Relaxed structures: WSTe on MoSeTe

In the stack, the two sheets are strained by up to about 3% to share a cell.

The stack (Mo7S7Se7Te14W7), relaxed in r2SCAN+rVV10:
42
Lattice="8.9611 0 0 -4.4806 7.7606 0 0 0 24.8058" pbc="T T F"
Se 3.84 0.739 6.987
Se 0.64 1.848 6.987
Se 6.401 2.956 6.987
Se 3.2 4.065 6.987
Se 0 5.174 6.987
Se -3.2 6.282 6.987
Se 2.56 7.391 6.987
Mo 0 0 8.606
Mo 5.76 1.108 8.606
Mo 2.561 2.218 8.605
Mo -0.64 3.325 8.605
Mo 5.121 4.434 8.606
Mo 1.92 5.544 8.605
Mo -1.281 6.652 8.605
Te 3.84 0.74 10.476
Te 0.643 1.848 10.472
Te 6.401 2.953 10.475
Te 3.202 4.067 10.472
Te -0.002 5.173 10.468
Te -3.201 6.281 10.474
Te 2.558 7.392 10.474
Te 5.432 0.91 14.445
Te -0.334 2.019 14.449
Te 2.869 3.123 14.448
Te 6.07 4.236 14.446
Te 3.512 6.451 14.447
Te -2.249 7.562 14.446
Te 0.312 5.345 14.453
W 0.31 0.17 16.328
W 3.511 1.278 16.329
W 6.709 2.388 16.329
W 0.95 3.496 16.33
W 4.15 4.604 16.329
W -1.61 5.713 16.329
W 1.592 6.822 16.33
S 5.431 0.907 17.792
S -0.33 2.018 17.793
S 2.87 3.128 17.793
S 6.07 4.236 17.793
S 0.31 5.343 17.793
S 3.51 6.452 17.793
S -2.25 7.56 17.793
